Relaxed structures: R-3m RbLuS2(10-14) on I4/mmm Ba4As2O(101)

4 cells of RbLuS2(10-14) on 3 of Ba4As2O(101), with [04-4-1] along [1-3-1]; the film is strained by +1.5% and −2.4% in the plane and +0.3% along its normal. The learned potential PET-MAD placed the film on the substrate, for up to three pairs of terminations. DFT then relaxed up to 6 Å on each side of the interface, with the rest of the substrate held and the rest of the film rigid, and the same atoms of each slab alone.

The interface (30 As, 60 Ba, 28 Lu, 15 O, 28 Rb and 56 S atoms), relaxed in r2SCAN+rVV10:
217
Lattice="-7.7041 -8.9954 0 7.7041 -8.9954 0 0 0 57.6" pbc="T T F"
Ba -5.145 -7.833 7.052
Ba -0.009 -7.833 7.052
Ba 5.127 -7.833 7.052
Ba -5.139 -11.847 7.84
Ba -0.003 -11.847 7.84
Ba 5.133 -11.847 7.84
As -2.573 -13.951 7.967
As 2.563 -13.951 7.967
As -0.004 -4.956 7.967
As -2.577 -9.211 8.704
As 2.559 -9.211 8.704
As -0.009 -0.216 8.704
Ba -0.006 -15.115 9.946
Ba -2.574 -6.119 9.946
Ba 2.562 -6.119 9.946
O -0.004 -12.006 10.406
O -2.572 -3.01 10.406
O 2.564 -3.01 10.406
Ba -2.572 -12.086 10.601
Ba 2.564 -12.086 10.601
Ba -0.004 -3.09 10.601
Ba -5.143 -9.309 11.349
Ba -0.007 -9.309 11.349
Ba 5.129 -9.309 11.349
As -5.136 -6.107 12.377
As 0 -6.107 12.377
As 5.136 -6.107 12.377
Ba 0 -12.859 13.045
Ba -2.568 -3.864 13.045
Ba 2.568 -3.863 13.045
As -2.568 -10.615 13.714
As 2.568 -10.615 13.714
As 0 -1.62 13.714
Ba 0 -16.486 14.644
Ba -2.568 -7.491 14.644
Ba 2.568 -7.491 14.644
Ba -2.568 -13.592 15.506
O 0 -13.592 15.506
Ba 2.568 -13.592 15.506
O -2.568 -4.597 15.506
Ba 0 -4.597 15.506
O 2.568 -4.597 15.506
Ba -5.136 -10.698 16.368
Ba 0 -10.698 16.368
Ba 5.136 -10.698 16.368
As -5.136 -7.574 17.299
As 0 -7.574 17.299
As 5.136 -7.574 17.299
Ba 0 -14.325 17.968
Ba -2.568 -5.33 17.968
Ba 2.568 -5.33 17.968
As -2.568 -12.081 18.636
As 2.568 -12.081 18.636
As 0 -3.086 18.636
Ba 0 -17.952 19.567
Ba -2.568 -8.957 19.567
Ba 2.568 -8.957 19.567
O 0 -15.058 20.429
Ba -5.136 -6.063 20.429
O -2.568 -6.063 20.429
Ba 0 -6.063 20.429
O 2.568 -6.063 20.429
Ba 5.136 -6.063 20.429
Ba 0 -12.164 21.291
Ba -2.568 -3.169 21.291
Ba 2.568 -3.169 21.291
As -5.136 -9.04 22.221
As 0 -9.04 22.221
As 5.136 -9.04 22.221
Ba 0 -15.791 22.89
Ba -2.568 -6.796 22.89
Ba 2.568 -6.796 22.89
As -2.568 -13.548 23.558
As 2.568 -13.548 23.558
As 0 -4.552 23.558
Ba -2.568 -10.423 24.489
Ba 2.568 -10.423 24.489
Ba 0 -1.428 24.489
Ba -5.152 -7.513 25.213
O -0.002 -16.813 25.349
O -2.571 -7.813 25.272
Ba 0.037 -7.55 25.274
O 2.585 -7.755 25.445
Ba 5.128 -7.553 25.375
Ba 0.011 -13.544 26.187
Ba 2.542 -4.589 26.158
Ba -2.548 -4.471 26.282
As -5.102 -10.485 27.086
As -0.051 -10.471 27.088
As 5.152 -10.436 27.45
Ba -2.611 -8.108 27.664
Ba 0.085 -17.145 27.829
Ba 2.559 -8.136 27.997
As 2.589 -14.888 28.124
As -0.011 -5.887 28.141
As -2.482 -15.057 28.381
Ba -2.6 -11.882 29.296
Ba 2.413 -11.799 29.311
Ba 0.21 -2.832 29.327
Ba -4.977 -8.633 29.922
Ba -0.303 -8.627 29.915
Ba 5.417 -8.652 30.298
O -2.647 -9.438 30.412
O 1.818 -9.644 30.514
O -7.282 -9.468 30.492
S -4.73 -11.682 31.856
S -0.71 -11.747 31.996
Rb -2.671 -5.662 31.974
Rb 1.038 -14.602 32.255
Rb 1.257 -5.617 32.333
S 3.183 -11.996 32.447
S -0.853 -2.921 32.369
Rb -2.725 -14.397 32.52
Lu -6.776 -9.963 32.514
Lu 1.396 -10.05 32.52
Lu -2.672 -9.923 32.453
S -0.642 -8.158 32.881
S 3.337 -8.245 32.91
S -4.707 -8.133 32.878
S 6.739 -8.193 33.023
Lu 4.999 -10.281 33.206
S -6.569 -10.068 35.313
S -2.679 -10.081 35.256
S 1.227 -10.06 35.33
Rb -0.706 -12.685 35.428
Rb 3.069 -3.684 35.439
Rb 3.08 -12.827 35.591
Lu -4.606 -8.242 35.56
Lu -0.741 -8.248 35.558
Lu 3.083 -8.178 35.621
Rb -0.736 -3.824 35.556
S 5.026 -10.109 35.651
Lu 6.983 -8.181 35.655
S 1.17 -15.361 35.785
S -2.671 -6.405 35.78
S 1.19 -6.362 35.768
S 5.027 -6.331 35.812
S -4.599 -8.283 38.273
S -0.747 -8.283 38.273
S 3.105 -8.283 38.273
S 6.958 -8.283 38.273
Lu 1.178 -15.399 38.513
Rb -2.673 -10.901 38.515
Rb 1.179 -10.901 38.515
Rb 5.031 -10.901 38.515
Lu -2.674 -6.404 38.513
Lu 1.178 -6.404 38.513
Lu 5.03 -6.403 38.513
Rb 1.179 -1.906 38.515
S -0.749 -13.521 38.758
S 3.103 -13.521 38.758
S -0.749 -4.525 38.758
S 3.103 -4.525 38.758
S 1.179 -15.493 41.215
S -2.673 -6.497 41.215
S 1.179 -6.497 41.215
S 5.032 -6.497 41.215
Lu -0.748 -13.614 41.455
Lu 3.104 -13.613 41.455
Rb -4.599 -9.116 41.457
Rb -0.747 -9.116 41.457
Rb 3.105 -9.116 41.457
Rb 6.957 -9.116 41.457
Lu -0.748 -4.618 41.455
Lu 3.104 -4.618 41.455
S -2.675 -11.735 41.7
S 1.177 -11.735 41.7
S 5.029 -11.735 41.7
S 1.177 -2.74 41.7
S -0.746 -13.707 44.157
S 3.105 -13.707 44.157
S -0.747 -4.712 44.157
S 3.105 -4.712 44.157
Rb 1.179 -16.326 44.399
Lu -2.674 -11.828 44.397
Lu 1.178 -11.828 44.397
Lu 5.03 -11.828 44.397
Rb -2.673 -7.33 44.399
Rb 1.179 -7.33 44.399
Rb 5.031 -7.33 44.399
Lu 1.178 -2.833 44.397
S -4.601 -9.95 44.641
S -0.749 -9.95 44.641
S 3.103 -9.95 44.641
S -0.749 -0.954 44.641
S -2.672 -11.883 47.141
S 1.179 -11.883 47.141
S 5.032 -11.883 47.141
S 1.179 -2.888 47.141
Rb -0.745 -14.468 47.365
Lu -4.6 -10.048 47.352
Lu -0.748 -10.048 47.352
Lu 3.104 -10.048 47.352
S -6.526 -8.148 47.449
S -2.675 -8.148 47.449
S 1.178 -8.148 47.449
S 5.03 -8.148 47.449
Rb -4.597 -5.473 47.365
Rb -0.745 -5.473 47.365
Rb 3.107 -5.473 47.365
Lu -0.749 -1.053 47.352
Lu -6.527 -8.053 50.022
Lu -2.675 -8.053 50.022
Lu 1.177 -8.053 50.022
Lu 5.029 -8.053 50.022
S -4.598 -9.951 50.056
S -0.746 -9.951 50.056
S 3.107 -9.951 50.056
S -0.746 -0.956 50.056
S -0.749 -15.338 50.49
Rb -2.669 -12.607 50.541
Rb 1.183 -12.607 50.541
S -4.601 -6.342 50.49
S -0.749 -6.342 50.49
S 3.103 -6.342 50.49
Rb -2.669 -3.611 50.541
Rb 1.183 -3.611 50.541

The strained slab of R-3m RbLuS2(10-14) alone (28 Lu, 28 Rb and 56 S atoms), relaxed in r2SCAN+rVV10:
112
Lattice="-7.7041 -8.9954 0 7.7041 -8.9954 0 0 0 32" pbc="T T F"
Rb -2.666 -14.612 6.904
Rb 1.184 -14.611 6.914
Rb -2.668 -5.618 6.913
Rb 1.184 -5.615 6.912
S -4.595 -11.864 6.978
S -0.743 -11.864 6.981
S 3.109 -11.864 6.981
S -0.743 -2.869 6.98
Lu -6.521 -10.155 7.449
Lu -2.669 -10.154 7.45
Lu 1.183 -10.153 7.45
Lu 5.035 -10.154 7.45
S -4.595 -8.277 7.413
S -0.743 -8.276 7.412
S 3.109 -8.275 7.412
S 6.961 -8.276 7.412
S -6.522 -10.072 10.012
S -2.669 -10.072 10.012
S 1.183 -10.069 10.012
S 5.033 -10.071 10.012
Rb -0.738 -12.755 10.116
Rb 3.104 -12.755 10.115
Lu -4.596 -8.186 10.123
Lu -0.745 -8.184 10.123
Lu 3.108 -8.183 10.122
Lu 6.96 -8.185 10.122
Rb -0.748 -3.761 10.115
Rb 3.109 -3.762 10.112
S 1.182 -15.358 10.329
S -2.671 -6.362 10.329
S 1.181 -6.361 10.329
S 5.035 -6.361 10.329
S -4.596 -8.286 12.823
S -0.744 -8.286 12.823
S 3.108 -8.286 12.823
S 6.96 -8.286 12.823
Lu 1.18 -15.402 13.062
Rb -2.671 -10.905 13.064
Rb 1.181 -10.905 13.064
Rb 5.033 -10.905 13.064
Lu -2.672 -6.407 13.062
Lu 1.18 -6.407 13.062
Lu 5.032 -6.407 13.062
Rb 1.181 -1.909 13.064
S -0.747 -13.524 13.307
S 3.105 -13.524 13.307
S -0.747 -4.529 13.307
S 3.105 -4.529 13.307
S 1.182 -15.496 15.765
S -2.67 -6.501 15.765
S 1.182 -6.501 15.765
S 5.034 -6.501 15.765
Lu -0.746 -13.617 16.004
Lu 3.106 -13.617 16.004
Rb -4.597 -9.119 16.006
Rb -0.745 -9.119 16.006
Rb 3.107 -9.119 16.006
Rb 6.959 -9.119 16.006
Lu -0.746 -4.622 16.004
Lu 3.106 -4.621 16.004
S -2.673 -11.739 16.249
S 1.179 -11.739 16.249
S 5.031 -11.739 16.249
S 1.179 -2.743 16.249
S -0.744 -13.711 18.706
S 3.108 -13.711 18.706
S -0.744 -4.715 18.706
S 3.108 -4.715 18.706
Rb 1.181 -16.329 18.948
Lu -2.672 -11.832 18.946
Lu 1.18 -11.831 18.946
Lu 5.032 -11.831 18.946
Rb -2.671 -7.334 18.948
Rb 1.181 -7.334 18.948
Rb 5.033 -7.334 18.948
Lu 1.18 -2.836 18.946
S -4.599 -9.953 19.191
S -0.747 -9.953 19.191
S 3.105 -9.953 19.191
S -0.747 -0.958 19.191
S -2.67 -11.887 21.691
S 1.182 -11.887 21.691
S 5.034 -11.887 21.691
S 1.182 -2.891 21.691
Rb -0.743 -14.471 21.914
Lu -4.598 -10.051 21.901
Lu -0.746 -10.051 21.901
Lu 3.106 -10.051 21.901
Rb -4.595 -5.476 21.914
Rb -0.743 -5.476 21.914
Rb 3.109 -5.476 21.914
Lu -0.746 -1.056 21.901
S -6.524 -8.152 21.998
S -2.672 -8.152 21.998
S 1.18 -8.152 21.998
S 5.032 -8.151 21.998
S -4.595 -9.954 24.605
S -0.743 -9.954 24.605
S 3.109 -9.954 24.605
Lu -6.525 -8.056 24.571
Lu -2.673 -8.056 24.571
Lu 1.179 -8.056 24.571
Lu 5.031 -8.056 24.571
S -0.743 -0.959 24.605
S -0.746 -15.341 25.04
S -4.598 -6.346 25.04
S -0.746 -6.346 25.04
S 3.106 -6.346 25.04
Rb -2.666 -12.61 25.091
Rb 1.186 -12.61 25.091
Rb -2.666 -3.615 25.091
Rb 1.186 -3.615 25.091

The interface (30 As, 60 Ba, 28 Lu, 15 O, 28 Rb and 56 S atoms), relaxed in r2SCAN+rVV10:
217
Lattice="-7.7041 -8.9954 0 7.7041 -8.9954 0 0 0 57.6" pbc="T T F"
Ba -2.572 -10.996 7.056
Ba 2.564 -10.996 7.056
Ba -0.004 -2.001 7.056
O -5.141 -10.297 7.244
O -0.005 -10.297 7.244
O 5.131 -10.297 7.244
Ba -5.143 -8.029 8.298
Ba -0.007 -8.029 8.298
Ba 5.129 -8.029 8.298
As -2.565 -13.761 9.068
As 2.571 -13.761 9.068
As 0.003 -4.766 9.068
Ba -5.134 -11.743 9.408
Ba 0.002 -11.743 9.408
Ba 5.138 -11.743 9.408
As -2.574 -9.218 10.124
As 2.562 -9.218 10.124
As -0.006 -0.223 10.124
Ba 0 -15.061 11.193
Ba -2.568 -6.065 11.193
Ba 2.568 -6.065 11.193
Ba -2.568 -12.126 11.985
O 0 -12.126 11.985
Ba 2.568 -12.126 11.985
O -2.568 -3.13 11.985
Ba 0 -3.13 11.985
O 2.568 -3.13 11.985
Ba -5.136 -9.232 12.847
Ba 0 -9.232 12.847
Ba 5.136 -9.232 12.847
As -5.136 -6.107 13.778
As 0 -6.107 13.778
As 5.136 -6.107 13.778
Ba 0 -12.859 14.446
Ba -2.568 -3.864 14.446
Ba 2.568 -3.863 14.446
As -2.568 -10.615 15.115
As 2.568 -10.615 15.115
As 0 -1.62 15.115
Ba 0 -16.486 16.046
Ba -2.568 -7.491 16.046
Ba 2.568 -7.491 16.046
Ba -2.568 -13.592 16.908
O 0 -13.592 16.908
Ba 2.568 -13.592 16.908
O -2.568 -4.597 16.908
Ba 0 -4.597 16.908
O 2.568 -4.597 16.908
Ba -5.136 -10.698 17.77
Ba 0 -10.698 17.77
Ba 5.136 -10.698 17.77
As -5.136 -7.574 18.7
As 0 -7.574 18.7
As 5.136 -7.574 18.7
Ba 0 -14.325 19.369
Ba -2.568 -5.33 19.369
Ba 2.568 -5.33 19.369
As -2.568 -12.081 20.037
As 2.568 -12.081 20.037
As 0 -3.086 20.037
Ba 0 -17.952 20.968
Ba -2.568 -8.957 20.968
Ba 2.568 -8.957 20.968
O 0 -15.058 21.83
Ba -5.136 -6.063 21.83
O -2.568 -6.063 21.83
Ba 0 -6.063 21.83
O 2.568 -6.063 21.83
Ba 5.136 -6.063 21.83
Ba 0 -12.164 22.692
Ba -2.568 -3.169 22.692
Ba 2.568 -3.169 22.692
As -5.136 -9.04 23.623
As 0 -9.04 23.623
As 5.136 -9.04 23.623
Ba 0 -15.791 24.291
Ba -2.568 -6.796 24.291
Ba 2.568 -6.796 24.291
As -2.568 -13.548 24.959
As 2.568 -13.548 24.959
As 0 -4.552 24.959
Ba 2.486 -10.364 25.843
Ba -2.582 -10.406 25.883
Ba 0.102 -1.366 25.852
Ba 5.135 -7.715 26.741
Ba -0.012 -7.59 26.838
O -0.015 -16.424 26.884
Ba -5.129 -7.548 26.866
O 2.574 -7.464 26.867
O -2.565 -7.23 27.056
Ba -2.533 -4.631 27.334
Ba -0.068 -13.728 27.385
Ba 2.62 -4.745 27.373
As -5.079 -10.451 28.325
As -0.051 -10.454 28.372
As 5.166 -10.495 28.493
Ba -0.121 -17.001 29.504
As -2.596 -14.936 29.514
Ba 2.648 -8.017 29.495
Ba -2.558 -7.842 29.625
As 0.194 -5.921 29.647
As 2.353 -14.919 29.697
Ba -2.588 -11.912 29.945
Ba 2.507 -11.91 29.854
Ba 0.129 -2.912 29.895
S 3.065 -3.775 32.28
Lu -2.67 -14.655 32.426
S -0.728 -12.768 32.35
Rb 5.054 -9.971 32.518
Lu 1.065 -5.578 32.525
Lu 1.29 -14.541 32.556
Rb 0.96 -9.966 32.639
S -0.64 -16.442 32.748
S 3.105 -12.589 32.712
Rb -6.323 -9.958 32.707
S 3.013 -7.46 32.739
S -0.763 -3.629 32.677
Rb -2.703 -10.039 32.909
S -4.469 -7.378 32.933
S -0.912 -7.38 32.894
Lu -2.694 -5.396 32.947
S -2.682 -14.588 35.222
S 1.177 -14.562 35.315
S 1.168 -5.579 35.295
Lu -0.75 -16.382 35.524
Rb -4.622 -11.978 35.533
Lu 3.095 -7.394 35.519
S -2.677 -5.516 35.501
Rb -0.738 -11.965 35.554
Lu -4.62 -7.38 35.608
Lu -0.742 -7.387 35.596
Rb 3.081 -11.857 35.707
Rb -0.734 -2.871 35.69
S -6.517 -9.249 35.812
S 1.155 -9.248 35.802
S 5.028 -9.236 35.787
S -2.681 -9.257 35.86
S -0.753 -16.305 38.274
S -4.606 -7.31 38.274
S -0.753 -7.31 38.274
S 3.099 -7.31 38.274
Rb -2.68 -13.687 38.515
Rb 1.172 -13.687 38.515
Lu -6.533 -9.189 38.513
Lu -2.681 -9.189 38.513
Lu 1.171 -9.189 38.513
Lu 5.023 -9.189 38.513
Rb -2.68 -4.691 38.515
Rb 1.172 -4.691 38.515
S -4.608 -11.068 38.758
S -0.756 -11.068 38.758
S 3.096 -11.067 38.758
S -0.756 -2.072 38.758
S -6.532 -9.095 41.216
S -2.679 -9.095 41.216
S 1.172 -9.095 41.216
S 5.025 -9.095 41.216
Rb -0.754 -15.472 41.457
Lu -4.607 -10.975 41.455
Lu -0.755 -10.975 41.455
Lu 3.097 -10.975 41.455
Rb -4.606 -6.477 41.457
Rb -0.754 -6.477 41.457
Rb 3.098 -6.477 41.457
Lu -0.755 -1.979 41.455
S -2.682 -12.853 41.7
S 1.17 -12.853 41.7
S -2.682 -3.857 41.7
S 1.17 -3.857 41.7
S -4.606 -10.881 44.157
S -0.753 -10.881 44.157
S 3.099 -10.881 44.157
S -0.753 -1.885 44.157
Lu -2.681 -12.76 44.397
Lu 1.171 -12.76 44.397
Rb -6.532 -8.262 44.399
Rb -2.68 -8.262 44.399
Rb 1.172 -8.262 44.399
Rb 5.024 -8.262 44.399
Lu -2.681 -3.765 44.397
Lu 1.171 -3.765 44.397
S -0.756 -14.638 44.642
S -4.608 -5.643 44.642
S -0.756 -5.643 44.642
S 3.096 -5.643 44.642
S -2.679 -12.705 47.142
S 1.173 -12.705 47.142
S -2.679 -3.71 47.142
S 1.173 -3.709 47.142
S 1.171 -16.44 47.449
Lu -0.755 -14.54 47.352
Rb -4.604 -10.12 47.365
Rb -0.752 -10.12 47.365
Rb 3.1 -10.12 47.365
S -2.681 -7.445 47.449
S 1.171 -7.445 47.449
S 5.023 -7.445 47.449
Lu -4.607 -5.545 47.352
Lu -0.755 -5.545 47.352
Lu 3.097 -5.545 47.352
Rb -0.752 -1.125 47.365
Lu 1.17 -16.535 50.022
Lu -2.682 -7.54 50.022
Lu 1.17 -7.54 50.022
Lu 5.022 -7.54 50.022
S -0.752 -14.637 50.056
S -4.605 -5.642 50.056
S -0.752 -5.642 50.056
S 3.1 -5.642 50.056
Rb -2.676 -11.982 50.542
Rb 1.177 -11.982 50.542
Rb 5.029 -11.982 50.542
S -4.608 -9.251 50.491
S -0.756 -9.251 50.491
S 3.096 -9.25 50.491
S 6.948 -9.25 50.491
Rb 1.177 -2.986 50.542
